Relaxed structures: Im-3m Nb(110) on F-43m NbFeSb(110)

6 cells of Nb(110) on 2 of NbFeSb(110), with [1-1-1] along [001]; the film is strained by +3.6% and +3.6% in the plane and −5.1% along its normal. The learned potential PET-MAD placed the film on the substrate, for up to three pairs of terminations. DFT then relaxed up to 6 Å on each side of the interface, with the rest of the substrate held and the rest of the film rigid, and the same atoms of each slab alone.

The interface (Fe22Nb52Sb22), relaxed in r2SCAN+rVV10:
96
Lattice="0 5.9102 0 -8.3583 0 0 0 0 46.08" pbc="T T F"
Sb -4.182 3.039 6.936
Sb -0.003 3.039 6.936
Nb -4.181 0.054 7.228
Nb -0.002 0.054 7.228
Fe -6.266 1.48 7.289
Fe -2.087 1.48 7.289
Nb -6.269 2.962 9.13
Nb -2.089 2.962 9.13
Fe -4.179 4.489 9.196
Fe 0 4.489 9.196
Sb -6.269 0.003 9.266
Sb -2.09 0.003 9.266
Nb -4.178 0.015 11.325
Nb 0.001 0.015 11.325
Fe -6.269 1.488 11.334
Fe -2.09 1.488 11.334
Sb -4.18 2.97 11.267
Sb -0.001 2.97 11.267
Sb -6.269 0 13.389
Sb -2.09 0 13.389
Nb -6.269 2.955 13.389
Nb -2.09 2.955 13.389
Fe -4.179 4.433 13.389
Fe 0 4.433 13.389
Nb -4.179 0 15.478
Nb 0 0 15.478
Fe -6.269 1.478 15.478
Fe -2.09 1.478 15.478
Sb -4.179 2.955 15.478
Sb 0 2.955 15.478
Sb -6.269 0 17.568
Sb -2.09 0 17.568
Nb -6.269 2.955 17.568
Nb -2.09 2.955 17.568
Fe -4.179 4.433 17.568
Fe 0 4.433 17.568
Nb -4.179 0 19.658
Nb 0 0 19.658
Fe -6.269 1.478 19.658
Fe -2.09 1.478 19.658
Sb -4.179 2.955 19.658
Sb 0 2.955 19.658
Sb -6.269 0 21.747
Sb -2.09 0 21.747
Nb -6.269 2.955 21.747
Nb -2.09 2.955 21.747
Fe -4.179 4.433 21.747
Fe 0 4.433 21.747
Fe -6.269 1.478 23.848
Fe -2.082 1.476 23.85
Sb -8.351 2.947 23.833
Sb -4.178 2.945 23.824
Nb -4.178 5.905 23.837
Nb 0 5.905 23.829
Sb -6.29 0.006 25.92
Nb -2.088 2.939 25.921
Nb -6.249 2.963 25.938
Fe -8.348 4.413 25.91
Fe -4.183 4.439 25.875
Sb -2.07 5.899 25.93
Nb -4.204 0.22 27.913
Sb -8.341 2.968 28.026
Sb -4.121 3.18 28.038
Nb -8.354 5.868 28.029
Fe -2.104 1.447 28.099
Fe -6.238 1.466 28.125
Nb -5.926 3.121 30.279
Nb -3.044 5.118 30.283
Nb -5.906 0.178 30.363
Nb -0.277 1.253 30.407
Nb -3.048 2.027 30.389
Nb -0.205 4.287 30.512
Nb -1.675 0.236 32.623
Nb -4.452 1.196 32.595
Nb -7.209 2.207 32.612
Nb -1.683 3.188 32.618
Nb -4.453 4.159 32.561
Nb -7.21 5.174 32.654
Nb -5.83 0.243 34.8
Nb -0.258 1.228 34.8
Nb -3.044 2.213 34.8
Nb -5.83 3.198 34.8
Nb -0.258 4.183 34.8
Nb -3.044 5.168 34.8
Nb -1.653 0.241 37.049
Nb -4.439 1.226 37.049
Nb -7.225 2.212 37.049
Nb -1.653 3.197 37.049
Nb -4.439 4.182 37.049
Nb -7.225 5.167 37.049
Nb -5.834 0.237 39.167
Nb -0.262 1.222 39.167
Nb -3.048 2.208 39.167
Nb -5.834 3.192 39.167
Nb -0.262 4.178 39.167
Nb -3.048 5.163 39.167

The strained slab of Im-3m Nb(110) alone (Nb30), relaxed in r2SCAN+rVV10:
30
Lattice="0 5.9102 0 -8.3583 0 0 0 0 22.4" pbc="T T F"
Nb -5.817 0.244 6.873
Nb -0.244 1.23 6.873
Nb -3.031 2.217 6.874
Nb -5.816 3.2 6.874
Nb -0.244 4.184 6.873
Nb -3.031 5.168 6.874
Nb -1.633 0.247 8.988
Nb -4.419 1.231 8.988
Nb -7.205 2.217 8.988
Nb -1.633 3.202 8.988
Nb -4.419 4.187 8.988
Nb -7.205 5.172 8.988
Nb -5.809 0.249 11.201
Nb -0.237 1.234 11.201
Nb -3.023 2.219 11.201
Nb -5.809 3.204 11.201
Nb -0.237 4.189 11.201
Nb -3.023 5.174 11.201
Nb -1.632 0.248 13.451
Nb -4.418 1.233 13.451
Nb -7.204 2.218 13.451
Nb -1.632 3.203 13.451
Nb -4.418 4.188 13.451
Nb -7.204 5.173 13.451
Nb -5.813 0.244 15.568
Nb -0.241 1.229 15.568
Nb -3.027 2.214 15.568
Nb -5.813 3.199 15.568
Nb -0.241 4.184 15.568
Nb -3.027 5.169 15.568
